Relaxed surfaces of Cs5Rb10SbAs9Cu15O40 (Cm)

Miller indices refer to the conventional cell with roughly a = 10.7 Å, b = 30.8 Å, c = 9.6 Å, beta = 111.8°. A slab's termination, or an adsorbate's site, needn't be the most stable one. Unless it was free, the lattice is the bulk crystal's, which may come from another functional.

A (010) slab (9 As, 5 Cs, 15 Cu, 40 O, 10 Rb and 1 Sb atoms), relaxed in r2SCAN:
80
Lattice="9.548 0 0 -3.9757 9.9346 0 0 0 31.8175" pbc="T T F"
O 4.926 6.867 8.3
O 0.266 2.574 8.629
Cu 8.78 1.073 8.983
O 2.746 3.6 9.422
Rb 5.336 4.361 9.497
Rb 0.522 5.63 9.558
As 4.154 7.562 9.572
O 2.508 7.405 9.746
O 4.475 9.305 9.737
As 1.564 2.499 9.765
O 2.181 0.908 9.981
Cs 0.959 9.905 9.973
Cu -3.204 9.617 10.06
O 4.869 6.981 11.059
O 6.876 1.982 11.27
Cu -0.91 2.503 11.345
O 0.857 2.968 11.278
Cu -2.929 7.438 11.313
O -1.17 7.983 11.383
O 4.431 1.997 12.546
As 5.989 2.524 12.638
O 6.02 4.238 12.653
Cu -1.867 5.001 12.714
Rb 3.649 9.172 12.651
Cs 2.818 4.972 12.79
O -0.227 5.822 12.821
As -0.327 7.536 12.816
O 1.157 8.248 12.878
Rb 2.081 0.845 12.957
O 6.776 1.93 14.047
Cu 8.514 2.507 14.236
Cu -2.976 7.483 14.245
O -1.238 8.048 14.182
O 4.846 6.948 14.346
O 0.685 3.094 14.516
Rb 4.658 0.03 15.909
Cu 9.087 0.143 15.909
O 1.255 0.75 15.909
As 1.455 2.457 15.909
O 3.08 2.743 15.909
Cs 5.521 4.119 15.909
Rb -0.189 5.689 15.909
O 2.358 6.282 15.909
Sb 3.84 7.368 15.909
O 3.484 9.243 15.909
O 0.685 3.094 17.302
O 4.846 6.948 17.471
Cu 8.514 2.507 17.582
Cu -2.976 7.483 17.572
O -1.238 8.048 17.635
O 6.776 1.93 17.771
Rb 2.081 0.845 18.86
O 1.157 8.248 18.94
Cs 2.818 4.972 19.028
O -0.227 5.822 18.996
As -0.327 7.536 19.002
Cu -1.867 5.001 19.103
As 5.989 2.524 19.179
O 6.02 4.238 19.165
Rb 3.649 9.172 19.166
O 4.431 1.997 19.272
O -1.17 7.983 20.435
O 6.876 1.982 20.548
Cu -0.91 2.503 20.472
O 0.857 2.968 20.54
Cu -2.929 7.438 20.504
O 4.869 6.981 20.759
O 2.181 0.908 21.837
Cu -3.204 9.617 21.757
Cs 0.959 9.905 21.845
As 1.564 2.499 22.052
O 2.508 7.405 22.072
O 4.475 9.305 22.081
As 4.154 7.562 22.245
Rb 5.336 4.361 22.321
Rb 0.522 5.63 22.259
O 2.746 3.6 22.396
Cu 8.78 1.073 22.835
O 0.266 2.574 23.188
O 4.926 6.867 23.518

A (001) slab (18 As, 10 Cs, 30 Cu, 80 O, 20 Rb and 2 Sb atoms), relaxed in r2SCAN with the first 94 atoms held:
160
Lattice="10.7006 0 0 5.3503 15.4643 0 0 0 34.0726" pbc="T T F"
Cu 4.445 1.613 12.579
Cu 9.855 1.618 12.633
Cu 7.14 3.145 12.594
Cu 4.451 4.691 12.626
Cu 12.479 6.204 12.649
Cu 4.455 7.719 12.624
Cu 9.805 7.746 12.624
Cu 7.128 9.26 12.649
Cu 9.801 10.773 12.626
Cu 12.491 12.319 12.594
Cu 15.205 13.847 12.633
Cu 9.795 13.852 12.579
Cu 9.804 4.64 12.681
Cu 4.453 10.824 12.681
O 1.963 0 14.054
O 4.348 1.395 14.397
O 7.31 3.077 14.412
O 4.373 7.594 14.445
O 9.724 7.871 14.445
O 12.66 12.388 14.412
O 9.699 14.07 14.397
O 9.735 1.678 14.46
O 9.716 4.462 14.505
O 4.37 4.808 14.451
O 12.658 6.202 14.469
O 7.308 9.262 14.469
O 9.72 10.656 14.451
O 4.366 11.002 14.505
O 15.085 13.786 14.46
Rb 7.108 0 14.554
Rb 1.787 3.09 14.753
Rb 7.146 6.175 14.796
Rb 12.496 9.29 14.796
Rb 7.138 12.374 14.753
As 3.467 0 14.881
As 8.901 3.053 15.064
As 3.572 6.204 15.06
As 8.922 9.261 15.06
As 14.251 12.411 15.064
O 3.147 0 16.495
O 8.837 3.001 16.708
O 3.592 6.219 16.704
O 8.943 9.245 16.704
O 14.188 12.463 16.708
Rb 0.134 0 16.919
Cs 5.362 3.149 17.018
Cs 10.712 12.316 17.018
O 6.65 0 17.128
Cs 10.719 6.213 17.054
Cs 5.368 9.251 17.054
O 1.777 3.211 17.397
O 7.144 6.15 17.449
O 12.495 9.314 17.449
O 7.127 12.253 17.397
Sb 7.159 0 18.893
As 1.787 3.189 19.041
As 7.138 12.275 19.041
As 7.142 6.19 19.094
As 12.492 9.274 19.094
Cs 3.553 0 19.243
O 9.03 0 19.266
Rb 8.97 3.192 19.339
Rb 14.32 12.273 19.339
Rb 3.599 6.217 19.35
Rb 8.949 9.247 19.35
O 0.984 1.788 19.626
O 3.398 3.198 19.641
O 8.748 12.266 19.641
O 6.334 13.676 19.626
O 6.419 1.565 19.691
O 11.68 4.57 19.668
O 6.336 4.814 19.726
O 8.754 6.204 19.694
O 6.344 7.599 19.668
O 11.694 7.865 19.668
O 3.403 9.26 19.694
O 11.686 10.651 19.726
O 6.33 10.894 19.668
O 11.769 13.9 19.691
Cu 9.186 0 21.096
Cu 0.897 1.613 21.444
Cu 6.247 13.852 21.444
Cu 6.308 1.618 21.498
Cu 3.593 3.145 21.459
Cu 6.256 4.64 21.545
Cu 11.604 4.691 21.491
Cu 8.931 6.204 21.514
Cu 6.258 7.746 21.488
Cu 11.608 7.719 21.488
Cu 3.581 9.26 21.514
Cu 6.254 10.773 21.491
Cu 11.607 10.824 21.545
Cu 8.943 12.319 21.459
Cu 11.658 13.847 21.498
O 9.854 0 8.263
Cs 3.601 6.158 8.41
Cs 8.951 9.306 8.41
O 5.225 3.35 8.546
O 10.575 12.115 8.546
O 10.838 6.358 8.579
O 5.488 9.106 8.579
Cs 6.759 0 8.951
Sb 10.438 0 9.999
Rb 1.707 2.988 10.201
As 5.291 3.216 10.185
As 10.77 6.265 10.223
As 5.42 9.199 10.223
As 10.641 12.249 10.185
Rb 7.057 12.476 10.201
Rb 7.279 6.037 10.333
Rb 12.629 9.428 10.333
O 1.62 0 10.399
O 9.861 1.608 10.846
O 4.491 1.817 10.768
O 6.895 3.248 10.789
O 4.473 4.604 10.818
O 12.378 6.286 10.834
O 9.928 7.652 10.807
O 4.578 7.813 10.807
O 7.028 9.179 10.834
O 9.823 10.86 10.818
O 12.245 12.217 10.789
O 9.842 13.647 10.768
O 15.211 13.856 10.846
O 9.975 4.884 10.856
O 4.624 10.581 10.856
Cu 1.864 0 12.22
O 9.087 0 22.941
Rb 3.547 0 23.276
O 0.787 1.39 23.282
O 6.17 1.671 23.325
O 3.71 3.008 23.277
O 11.572 4.71 23.298
O 9.19 6.151 23.338
O 11.594 7.512 23.315
O 6.244 7.952 23.315
O 3.839 9.314 23.338
O 6.222 10.754 23.298
O 9.06 12.456 23.277
O 11.52 13.793 23.325
O 6.137 14.075 23.282
O 6.097 4.44 23.38
O 11.447 11.025 23.38
Rb 8.845 3.281 23.582
Rb 14.195 12.183 23.582
As 10.592 0 23.762
As 5.297 3.032 23.94
As 10.806 6.119 23.938
Rb 3.695 6.407 23.885
Rb 9.045 9.058 23.885
As 5.456 9.345 23.938
As 10.648 12.432 23.94
Rb 7.22 0 25.31
O 10.303 0 25.392
O 5.17 2.874 25.575
Cs 1.817 3.18 25.647
O 10.907 5.974 25.571
O 5.556 9.49 25.571
Cs 7.167 12.284 25.647
O 10.521 12.591 25.575

A (13-1) slab (18 As, 10 Cs, 30 Cu, 80 O, 20 Rb and 2 Sb atoms), relaxed in r2SCAN with the first 83 atoms held:
160
Lattice="11.3906 0 0 -1.3109 19.879 0 0 0 31.5743" pbc="T T F"
O 6.261 1.291 12.471
Rb 3.064 5.141 12.497
O 9.026 1.196 12.562
O -0.253 11.228 12.71
O 8.431 15.16 12.832
Cu 6.352 6.823 12.926
As 8.445 16.875 12.9
Cu 0.061 16.806 13.008
As 3.064 16.731 13.1
O 3.088 18.447 13.187
O 1.711 2.438 13.261
Rb 9.561 8.601 13.292
O 3.755 12.603 13.448
Cs 10.382 4.325 13.574
O 6.519 12.501 13.554
Cu 9.796 14.268 13.66
O 1.59 16.174 13.787
Rb 11.09 0.156 13.852
O 4.356 16.104 13.9
O 7.706 6.229 14.009
O 4.992 10.228 14.122
As 5.042 11.942 14.231
Cu 3.076 1.816 14.307
Cu 8.056 11.837 14.291
O 3.044 7.682 14.43
As -0.307 11.652 14.374
O -0.229 13.367 14.492
O 8.39 17.354 14.549
Rb 6.375 3.517 14.668
O -0.114 7.361 14.827
Cs 5.744 19.193 14.901
Cu 6.352 9.332 14.953
O 9.577 11.149 15.033
O 1.736 5.02 15.235
Cu 4.566 7.036 15.23
O 0.933 10.932 15.183
Rb 6.419 15.062 15.188
O 4.442 1.192 15.363
Sb 1.579 6.914 15.38
Cu 9.753 16.707 15.583
As 7.529 6.692 15.655
O 7.706 8.398 15.762
O 8.426 2.374 15.89
O 5.022 12.374 15.894
O 11.19 2.292 16.013
Rb 1.742 18.367 15.985
Cu 3.072 4.211 16.152
O 5.941 6.282 16.162
Cs 2.384 14.213 16.231
Rb 3.064 10.106 16.508
O 9.693 0.031 16.629
O 8.585 5.898 16.638
O -0.272 16.046 16.6
As 9.712 1.748 16.701
Cu 1.337 1.711 16.816
Cu 6.393 11.712 16.906
As 4.364 1.668 17.015
O 4.418 3.385 17.079
O 1.736 7.454 17.202
Rb 9.773 13.328 17.267
O 3.806 17.339 17.297
O 6.564 17.198 17.386
Cs 10.382 9.224 17.531
Cu 9.753 19.059 17.489
O 2.858 1.13 17.645
Cs 10.978 5.012 17.735
O 5.603 1.03 17.889
O 7.762 11.044 17.92
O 5.03 14.944 17.956
As 5.085 16.657 18.077
Cu 3.072 6.728 18.185
Cu 8.092 16.566 18.167
As -0.296 16.493 18.26
O 9.663 2.214 18.353
O -0.269 18.209 18.355
O 0.446 12.261 18.548
Rb 6.375 8.325 18.552
Rb 7.022 4.258 18.669
O 3.204 12.204 18.704
Cu 6.393 14.07 18.805
O 9.621 15.938 18.949
O 0.996 15.842 19.04
Rb 6.423 19.787 18.975
Rb 1.698 7.656 7.891
Sb 8.204 12.271 8.882
O 6.354 12.499 9.128
O -0.006 6.083 9.196
O 3.885 7.28 9.263
O 8.34 10.352 9.311
Rb 9.929 3.7 9.431
O 6.653 7.378 9.518
Cu 9.78 9.494 9.839
Cu 6.103 3.267 9.944
As 5.187 6.761 10.112
O 7.499 2 10.16
O 5.329 5.026 10.257
Cu 8.142 6.916 10.447
O -0.125 8.602 10.371
As -0.183 6.879 10.647
O 8.804 12.981 10.602
Cs 5.884 10.256 10.836
O 0.454 2.741 10.872
Rb 5.015 18.607 10.909
O 3.228 2.576 10.959
Cs 5.936 14.565 11.247
O 9.66 6.488 11.329
O 1.674 0.298 11.544
Cu 6.847 4.863 11.471
O 3.104 16.279 11.485
As 1.732 2.004 11.586
Cu 4.709 1.897 11.733
Cu 9.882 12.09 11.671
O 0.944 6.618 11.84
O 5.014 7.278 11.758
As 7.742 1.969 11.88
Rb 1.687 13.816 12.048
O 7.102 17.443 12.133
O 9.924 17.469 12.29
O 7.878 3.619 12.364
Rb 2.031 9.246 12.366
Cu 1.722 19.35 12.401
O 4.475 5.992 19.132
O 1.686 9.951 19.342
Cu 11.071 1.612 19.383
Cu 4.743 11.545 19.409
As 1.72 11.678 19.45
As 7.717 11.506 19.582
O 7.773 13.23 19.644
O 5.133 17.017 19.778
Cs 2.184 18.986 19.915
Rb 3.069 3.231 19.97
Cu 3.067 8.986 20.041
O 9.213 5.107 20.088
Cu 6.76 16.099 20.109
O 6.251 10.902 20.227
O 1.164 1.091 20.268
Rb 3.123 14.683 20.262
O -0.089 6.868 20.414
O 9.012 10.923 20.425
Cu 9.373 3.3 20.672
As 4.499 6.409 20.802
O 4.461 8.133 20.863
Cs -0.875 13.8 20.946
Cu 1.531 6.267 20.956
O 1.644 12.208 21.038
As 9.861 6.276 21.152
O 8.271 1.953 21.258
O 8.9 7.61 21.366
Rb -0.251 9.542 21.44
O 5.921 5.888 21.474
O 3.149 5.711 21.559
Cu 9.759 1.276 21.929
As 1.267 1.204 22
O 1.349 2.898 22.297
Cu -0.045 4.045 22.318
O 2.686 0.472 22.399
Cs 6.734 8.918 22.499
O 10.164 5.443 22.616
O 11.243 0.546 22.688
Rb 7.37 4.07 22.925

A (150) slab (18 As, 10 Cs, 30 Cu, 80 O, 20 Rb and 2 Sb atoms), relaxed in r2SCAN with the first 45 atoms held:
160
Lattice="9.548 0 0 -0.3913 29.2574 0 0 0 27.3596" pbc="T T F"
As 7.245 5.724 12.421
As 3.281 17.423 12.393
As 1.153 23.13 12.35
As 5.257 11.557 12.452
O 2.771 23.387 12.51
As 8.853 29.084 12.461
O 4.83 17.919 12.641
O 8.763 6.267 12.741
O 1.246 0.268 12.796
O 6.775 12.083 12.798
Rb 3.639 1.303 13.217
Cs 5.172 24.574 13.249
Rb 1.67 7.106 13.266
Rb 9.23 12.924 13.319
O 2.938 4.271 13.441
Rb 7.224 18.753 13.384
O 4.523 27.801 13.415
O 0.945 10.1 13.502
O 8.562 15.941 13.545
O 6.482 21.725 13.581
Cu 4.659 4.85 13.659
Cu 2.667 10.684 13.693
Cu 0.732 16.544 13.715
Cu 8.202 22.322 13.747
Cu 6.241 28.311 13.67
O 6.382 5.424 13.878
O 4.388 11.26 13.904
O 2.459 17.145 13.88
O 0.377 22.935 13.872
O 7.982 28.824 13.919
Rb 7.622 2.575 14.129
Rb 5.671 8.442 14.148
Rb 3.683 14.305 14.129
Rb 1.659 20.132 14.124
Rb 9.045 25.896 14.072
O 2.057 26.347 14.353
O 0.533 3.465 14.54
O 6.147 15.154 14.629
O 8.135 9.265 14.689
O 4.118 20.894 14.741
As 2.056 3.98 14.887
Sb 3.506 27.305 14.95
As 0.115 9.803 14.977
As 7.675 15.65 14.985
As 5.64 21.433 15.05
O 5.178 1.664 8.298
O 4.815 24.073 8.445
O 0.884 7.201 8.745
O 8.652 12.208 8.811
Rb 0.108 0.205 8.895
Rb 3.492 17.623 8.872
Rb 8.107 5.961 9.01
O 3.774 7.217 9.011
O 7.024 25.861 8.962
Rb 6.015 11.849 9.102
O 1.393 13.988 9.065
Rb 2.322 23.566 9.245
Sb 7.611 18.816 9.397
O 2.621 0.871 9.45
O 5.951 17.942 9.494
As 5.76 24.857 9.542
As 4.198 1.374 9.567
As 2.216 7.198 9.72
As 0.151 13.044 9.777
Cu 4.999 6.899 10.346
Cu 2.124 15.017 10.413
Cu 7.724 26.806 10.365
O 4.77 25.902 10.504
Cu 5.098 27.719 10.537
Cu 3.531 4.53 10.591
O 4.975 0.256 10.732
O 4.165 2.765 10.695
O 2.198 5.793 10.719
Cu 9.194 15.944 10.735
O 6.439 23.728 10.656
O 2.113 8.525 10.818
O 8.828 14.137 10.779
O 8.599 17.685 10.808
O 7.307 20.198 10.761
O 0.903 11.945 10.875
Cu 5.794 3.486 11.102
Cu 8.844 21.05 11.141
Cu 8.186 24.021 11.081
Cu 6.711 0.654 11.158
Cu 3.688 9.364 11.184
Cs 8.744 9.462 11.174
Cu 2.654 12.287 11.222
Cu 0.726 18.21 11.196
O 6.461 6.897 11.444
Cs 6.179 15.377 11.447
O 0.982 21.715 11.4
Cs 2.162 26.973 11.403
O 8.463 1.04 11.513
Cs 0.726 3.385 11.527
O 7.384 4.267 11.497
O 5.331 10.127 11.495
O 4.417 12.729 11.508
O 3.272 15.974 11.475
O 2.474 18.658 11.5
Rb 4.724 20.868 11.504
O 0.397 24.417 11.489
O 8.865 27.654 11.516
O 2.902 2.796 15.791
O 2.033 5.436 15.782
O 0.997 8.619 15.849
O 3.221 28.974 15.816
O 0.124 11.242 15.911
O 8.513 14.479 15.922
O 7.622 17.084 15.934
O 6.453 20.249 15.985
O 5.479 22.869 15.989
O 4.624 26.141 15.959
Rb 0.585 0.321 16.184
Cu 5.32 0.335 16.154
Cu 4.643 3.182 16.238
Cu 1.812 11.912 16.222
Cu 0.728 14.956 16.207
Cu 6.343 26.665 16.197
Cu 3.671 6.102 16.294
Cu 2.706 9.07 16.323
Cs 6.286 11.84 16.271
Cu 9.273 17.823 16.253
Cu 7.036 23.728 16.334
Cs 2.56 23.986 16.274
Cs 8.363 6.017 16.407
Cs 4.198 17.659 16.366
O 7.028 0.84 16.486
O 3.402 12.732 16.522
O 2.482 15.296 16.481
O 5.309 6.841 16.61
O 4.46 9.441 16.633
O 1.294 18.678 16.596
O 1.072 21.397 16.579
O 8.672 24.416 16.647
O 8.086 27.059 16.556
O 6.361 3.487 16.718
Cu -0.286 22.636 16.694
Cu 7.918 20.273 17.075
As 7.171 2.21 17.582
O 8.801 2.585 17.575
As 5.268 8.256 17.605
As 3.13 14.095 17.593
As 1.156 20.045 17.642
As 8.871 25.931 17.632
O 0.945 26.217 17.59
O 6.8 8.775 17.917
O 4.645 14.66 18.024
Cu 2.635 7.35 18.411
Rb 7.172 15.301 18.432
O 9.165 19.978 18.391
O 1.024 6.787 18.509
Rb 4.843 21.34 18.509
Rb 9.338 9.268 18.569
O 2.501 20.136 18.593
Cs 1.507 3.916 18.693
O 1.945 13.706 18.674
O 6.487 1.782 19.024
O 4.292 7.927 18.951
O 8 25.843 19.028
Rb 6.59 28.315 19.158

A (150) slab (18 As, 10 Cs, 30 Cu, 80 O, 20 Rb and 2 Sb atoms), relaxed in r2SCAN with the first 45 atoms held:
160
Lattice="9.548 0 0 -0.3913 29.2574 0 0 0 27.3596" pbc="T T F"
As 7.245 5.724 12.421
As 3.281 17.423 12.393
As 1.153 23.13 12.35
As 5.257 11.557 12.452
O 2.771 23.387 12.51
As 8.853 29.084 12.461
O 4.83 17.919 12.641
O 8.763 6.267 12.741
O 1.246 0.268 12.796
O 6.775 12.083 12.798
Rb 3.639 1.303 13.217
Cs 5.172 24.574 13.249
Rb 1.67 7.106 13.266
Rb 9.23 12.924 13.319
O 2.938 4.271 13.441
Rb 7.224 18.753 13.384
O 4.523 27.801 13.415
O 0.945 10.1 13.502
O 8.562 15.941 13.545
O 6.482 21.725 13.581
Cu 4.659 4.85 13.659
Cu 2.667 10.684 13.693
Cu 0.732 16.544 13.715
Cu 8.202 22.322 13.747
Cu 6.241 28.311 13.67
O 6.382 5.424 13.878
O 4.388 11.26 13.904
O 2.459 17.145 13.88
O 0.377 22.935 13.872
O 7.982 28.824 13.919
Rb 7.622 2.575 14.129
Rb 5.671 8.442 14.148
Rb 3.683 14.305 14.129
Rb 1.659 20.132 14.124
Rb 9.045 25.896 14.072
O 2.057 26.347 14.353
O 0.533 3.465 14.54
O 6.147 15.154 14.629
O 8.135 9.265 14.689
O 4.118 20.894 14.741
As 2.056 3.98 14.887
Sb 3.506 27.305 14.95
As 0.115 9.803 14.977
As 7.675 15.65 14.985
As 5.64 21.433 15.05
O 5.183 1.663 8.301
O 4.805 24.081 8.453
O 0.887 7.208 8.739
O 8.646 12.218 8.812
Rb 0.108 0.21 8.895
Rb 3.494 17.621 8.872
Rb 8.114 5.962 9.015
O 3.775 7.223 9.011
O 7.023 25.859 8.962
Rb 6.01 11.843 9.1
O 1.39 13.992 9.063
Rb 2.313 23.559 9.24
O 2.623 0.872 9.448
Sb 7.61 18.818 9.395
O 5.952 17.939 9.492
As 5.758 24.859 9.547
As 4.199 1.376 9.567
As 2.216 7.202 9.717
As 0.149 13.048 9.777
Cu 4.999 6.902 10.347
Cu 2.124 15.019 10.412
Cu 7.725 26.806 10.362
O 4.778 25.906 10.516
Cu 5.101 27.724 10.548
Cu 3.53 4.533 10.588
O 4.974 0.26 10.736
O 4.164 2.768 10.693
O 2.195 5.794 10.711
Cu 9.196 15.948 10.739
O 6.438 23.725 10.655
O 2.112 8.527 10.818
O 8.832 14.141 10.783
O 8.6 17.689 10.807
O 7.306 20.199 10.758
O 0.902 11.947 10.871
Cu 5.793 3.489 11.101
Cu 8.844 21.05 11.14
Cu 8.185 24.018 11.079
Cu 6.711 0.657 11.159
Cu 3.687 9.365 11.185
Cs 8.74 9.463 11.183
Cu 2.654 12.286 11.22
Cu 0.727 18.214 11.194
O 6.462 6.897 11.444
Cs 6.179 15.374 11.45
O 0.982 21.714 11.401
Cs 2.163 26.973 11.401
O 8.464 1.04 11.513
Cs 0.727 3.387 11.53
O 7.384 4.268 11.495
O 5.331 10.127 11.495
O 4.416 12.728 11.507
O 3.272 15.974 11.474
O 2.475 18.658 11.499
Rb 4.722 20.869 11.506
O 0.396 24.415 11.487
O 8.865 27.655 11.515
O 2.901 2.794 15.789
O 2.031 5.436 15.78
O 0.996 8.617 15.847
O 3.221 28.974 15.817
O 0.125 11.245 15.906
O 8.513 14.478 15.921
O 7.623 17.085 15.932
O 6.454 20.249 15.984
O 5.479 22.869 15.99
O 4.624 26.141 15.959
Rb 0.591 0.328 16.177
Cu 5.321 0.335 16.154
Cu 4.644 3.177 16.235
Cu 1.814 11.915 16.214
Cu 0.728 14.954 16.207
Cu 9.274 17.824 16.25
Cu 6.345 26.665 16.196
Cu 3.67 6.112 16.278
Cu 2.713 9.058 16.304
Cs 6.288 11.828 16.276
Cu 7.036 23.727 16.334
Cs 2.561 23.984 16.275
Cs 8.362 6.017 16.407
Cs 4.2 17.652 16.37
O 7.029 0.836 16.485
O 3.405 12.733 16.515
O 2.481 15.295 16.485
O 5.311 6.837 16.61
O 4.463 9.435 16.634
O 1.295 18.679 16.594
O 1.074 21.398 16.578
O 8.673 24.414 16.646
O 8.088 27.058 16.555
O 6.362 3.482 16.716
Cu -0.289 22.632 16.69
Cu 7.919 20.274 17.073
As 7.175 2.208 17.579
O 8.804 2.585 17.566
As 5.274 8.252 17.603
As 3.133 14.091 17.591
As 1.157 20.045 17.641
As 8.872 25.93 17.631
O 0.947 26.212 17.589
O 6.808 8.772 17.908
O 4.649 14.659 18.019
Rb 7.177 15.285 18.432
O 9.166 19.98 18.39
O 1.04 6.776 18.549
Cu 2.652 7.339 18.503
Rb 4.847 21.333 18.508
Rb 9.349 9.246 18.568
O 2.502 20.136 18.592
Cs 1.506 3.92 18.695
O 1.955 13.696 18.677
O 6.497 1.781 19.025
O 4.318 7.927 18.966
O 8.002 25.843 19.026
Rb 6.595 28.315 19.162
